Relaxed structures: F-43m NbRuSb(110) on Fm-3m GeTe(110)

3 cells of NbRuSb(110) on 3 of GeTe(110), with [1-1-2] along [1-1-2]; the film is strained by −3.3% and −3.3% in the plane and +3.4% along its normal. The learned potential PET-MAD placed the film on the substrate, for up to three pairs of terminations. DFT then relaxed up to 6 Å on each side of the interface, with the rest of the substrate held and the rest of the film rigid, and the same atoms of each slab alone.

The interface (33 Ge, 33 Nb, 33 Ru, 33 Sb and 33 Te atoms), relaxed in r2SCAN+rVV10:
165
Lattice="4.2036 5.9447 0 -8.4071 5.9447 0 0 0 60.48" pbc="T T F"
Te 0.003 2.885 7.176
Te -4.201 8.83 7.176
Te 0.002 8.83 7.176
Ge 0.003 0.172 7.469
Ge -4.2 6.117 7.469
Ge 0.003 6.117 7.469
Ge -2.098 3.04 9.063
Ge 2.106 3.04 9.063
Ge -2.098 8.985 9.063
Te -6.303 5.878 9.306
Te -2.099 5.878 9.306
Te 2.104 5.878 9.306
Te 0 2.919 11.507
Te -4.204 8.864 11.507
Te 0 8.864 11.507
Ge 0.002 0.193 11.589
Ge -4.202 6.138 11.589
Ge 0.002 6.138 11.589
Ge -2.102 2.972 13.542
Ge 2.102 2.972 13.542
Te -6.305 5.945 13.542
Te -2.102 5.945 13.542
Te 2.102 5.945 13.542
Ge -2.102 8.917 13.542
Ge 0 0 15.644
Te -4.204 2.972 15.644
Te 0 2.972 15.644
Ge -4.204 5.945 15.644
Ge 0 5.945 15.644
Te -4.204 8.917 15.644
Ge -2.102 2.972 17.746
Ge 2.102 2.972 17.746
Te -6.305 5.945 17.746
Te -2.102 5.945 17.746
Te 2.102 5.945 17.746
Ge -2.102 8.917 17.746
Ge 0 0 19.848
Te -4.204 2.972 19.848
Te 0 2.972 19.848
Ge -4.204 5.945 19.848
Ge 0 5.945 19.848
Te -4.204 8.917 19.848
Ge -2.102 2.972 21.949
Ge 2.102 2.972 21.949
Te -6.305 5.945 21.949
Te -2.102 5.945 21.949
Te 2.102 5.945 21.949
Ge -2.102 8.917 21.949
Te -4.222 2.996 24.007
Te 0.048 3.014 24.016
Ge 0.041 5.888 23.952
Te -4.101 8.949 24.127
Ge -4.336 5.815 24.157
Ge -8.194 5.856 24.223
Ge -2.022 2.835 25.965
Te 2.203 6.012 26.027
Te -6.25 5.963 26.236
Ge -6.293 8.737 26.163
Te -2.132 6.021 26.286
Ge -2.416 8.892 26.371
Te -0.018 2.787 28.003
Te -3.897 2.903 28.232
Ge -0.401 5.498 28.509
Te -4.412 9.039 28.533
Ge -3.373 5.506 28.719
Ge 2.11 6.288 28.737
Ru -0.404 1.72 30.53
Nb -2.383 3.168 30.627
Ru -1.674 5.574 30.622
Sb -6.489 6.199 30.59
Nb -3.886 7.172 30.622
Nb 3.254 5.099 30.65
Sb -1.03 8.101 30.848
Ru -3.087 9.63 30.836
Sb 0.584 4.16 30.876
Sb -1.564 1.194 32.899
Nb 1.151 2.157 32.925
Ru -3.702 2.681 32.912
Nb -5.852 4.212 32.928
Sb -2.999 5.21 32.916
Ru -5.172 6.66 32.949
Ru 1.875 4.66 33.049
Nb -0.214 6.144 32.974
Sb -4.394 9.136 33.007
Ru -0.238 1.69 35.165
Nb -2.328 3.186 35.167
Sb 0.513 4.179 35.222
Nb 3.284 5.17 35.204
Ru -1.633 5.661 35.168
Sb -6.477 6.175 35.201
Nb -3.726 7.15 35.185
Sb -0.863 8.168 35.176
Ru -3.021 9.621 35.203
Sb -1.568 1.224 37.43
Nb 1.182 2.197 37.428
Ru -3.732 2.688 37.429
Nb -5.824 4.178 37.428
Ru 1.873 4.67 37.429
Sb -2.969 5.187 37.43
Nb -0.219 6.16 37.428
Ru -5.133 6.651 37.429
Sb -4.37 9.151 37.43
Ru -0.229 1.698 39.678
Nb -2.321 3.188 39.677
Sb 0.534 4.197 39.679
Nb 3.284 5.169 39.677
Ru -1.63 5.661 39.678
Sb -6.472 6.178 39.679
Nb -3.722 7.151 39.677
Sb -0.867 8.16 39.679
Ru -3.031 9.624 39.678
Sb -1.568 1.224 41.928
Nb 1.182 2.197 41.926
Ru -3.732 2.688 41.928
Nb -5.824 4.178 41.926
Ru 1.873 4.67 41.928
Sb -2.969 5.187 41.928
Nb -0.219 6.16 41.926
Ru -5.133 6.651 41.928
Sb -4.37 9.151 41.928
Ru -0.229 1.698 44.177
Nb -2.321 3.188 44.175
Sb 0.534 4.197 44.177
Nb 3.284 5.169 44.175
Ru -1.63 5.661 44.177
Sb -6.472 6.178 44.177
Nb -3.722 7.151 44.175
Sb -0.867 8.16 44.177
Ru -3.031 9.624 44.177
Sb -1.568 1.224 46.426
Nb 1.182 2.197 46.425
Ru -3.732 2.688 46.426
Nb -5.824 4.178 46.425
Ru 1.873 4.67 46.426
Sb -2.969 5.187 46.426
Nb -0.219 6.16 46.425
Ru -5.133 6.651 46.426
Sb -4.37 9.151 46.426
Ru -0.224 1.699 48.646
Nb -2.315 3.191 48.643
Nb 3.29 5.172 48.643
Ru -1.625 5.662 48.646
Nb -3.716 7.154 48.643
Ru -3.026 9.626 48.646
Sb 0.538 4.198 48.686
Sb -6.468 6.179 48.686
Sb -0.863 8.161 48.686
Sb -1.569 1.225 50.857
Ru -3.696 2.703 50.905
Ru 1.909 4.684 50.905
Sb -2.97 5.188 50.857
Ru -5.097 6.666 50.905
Sb -4.372 9.151 50.857
Nb 1.186 2.201 50.967
Nb -5.82 4.183 50.967
Nb -0.215 6.164 50.967
Ru -0.224 1.703 53.018
Nb -2.272 3.202 53.024
Nb 3.333 5.184 53.024
Ru -1.626 5.666 53.018
Nb -3.673 7.165 53.024
Ru -3.027 9.629 53.018
Sb 0.635 4.233 53.32
Sb -6.371 6.215 53.32
Sb -0.766 8.196 53.32

The strained slab of F-43m NbRuSb(110) alone (33 Nb, 33 Ru and 33 Sb atoms), relaxed in r2SCAN+rVV10:
99
Lattice="4.2036 5.9447 0 -8.4071 5.9447 0 0 0 35.84" pbc="T T F"
Sb 0.789 4.314 6.441
Sb -6.218 6.295 6.441
Sb -0.613 8.277 6.441
Ru -0.096 1.771 6.857
Nb -2.175 3.274 6.866
Nb 3.43 5.255 6.866
Ru -1.497 5.734 6.857
Nb -3.576 7.237 6.866
Ru -2.898 9.697 6.857
Nb 1.241 2.233 8.887
Ru -3.613 2.746 8.918
Nb -5.765 4.215 8.887
Ru 1.991 4.728 8.918
Nb -0.16 6.196 8.887
Ru -5.015 6.709 8.918
Sb -1.503 1.268 8.999
Sb -2.904 5.231 8.999
Sb -4.305 9.194 8.999
Ru -0.129 1.748 11.193
Nb -2.229 3.24 11.198
Sb 0.634 4.248 11.167
Nb 3.376 5.221 11.198
Ru -1.53 5.711 11.193
Sb -6.372 6.23 11.167
Nb -3.63 7.203 11.198
Sb -0.767 8.212 11.167
Ru -2.931 9.675 11.193
Sb -1.468 1.278 13.425
Nb 1.282 2.25 13.424
Ru -3.632 2.742 13.425
Nb -5.724 4.232 13.424
Ru 1.973 4.723 13.425
Sb -2.869 5.241 13.425
Nb -0.119 6.213 13.424
Ru -5.033 6.705 13.425
Sb -4.271 9.204 13.425
Ru -0.129 1.751 15.674
Nb -2.221 3.241 15.673
Sb 0.634 4.25 15.674
Nb 3.384 5.222 15.673
Ru -1.53 5.714 15.674
Sb -6.372 6.232 15.674
Nb -3.623 7.204 15.673
Sb -0.767 8.213 15.674
Ru -2.931 9.677 15.674
Sb -1.468 1.278 17.924
Nb 1.282 2.25 17.922
Ru -3.632 2.742 17.923
Nb -5.724 4.232 17.922
Ru 1.973 4.723 17.923
Sb -2.869 5.241 17.924
Nb -0.119 6.213 17.922
Ru -5.033 6.705 17.923
Sb -4.271 9.204 17.924
Ru -0.129 1.751 20.172
Nb -2.221 3.241 20.171
Sb 0.634 4.25 20.173
Nb 3.384 5.222 20.171
Ru -1.53 5.714 20.172
Sb -6.372 6.232 20.173
Nb -3.623 7.204 20.171
Sb -0.767 8.213 20.173
Ru -2.931 9.677 20.172
Sb -1.468 1.278 22.422
Nb 1.282 2.25 22.42
Ru -3.632 2.742 22.421
Nb -5.724 4.232 22.42
Ru 1.973 4.723 22.421
Sb -2.869 5.241 22.422
Nb -0.119 6.213 22.42
Ru -5.033 6.705 22.421
Sb -4.271 9.204 22.422
Ru -0.124 1.753 24.642
Nb -2.215 3.244 24.639
Nb 3.39 5.225 24.639
Ru -1.525 5.716 24.642
Nb -3.616 7.207 24.639
Ru -2.926 9.679 24.642
Sb 0.638 4.251 24.682
Sb -6.368 6.233 24.682
Sb -0.763 8.214 24.682
Sb -1.469 1.278 26.853
Ru -3.596 2.756 26.901
Ru 2.009 4.738 26.901
Sb -2.87 5.242 26.853
Ru -4.997 6.719 26.901
Sb -4.272 9.205 26.853
Nb 1.286 2.255 26.963
Nb -5.72 4.236 26.963
Nb -0.115 6.218 26.963
Ru -0.125 1.756 29.014
Nb -2.172 3.255 29.02
Nb 3.433 5.237 29.02
Ru -1.526 5.719 29.014
Nb -3.573 7.219 29.02
Ru -2.927 9.682 29.014
Sb 0.735 4.287 29.316
Sb -6.271 6.268 29.316
Sb -0.666 8.25 29.316
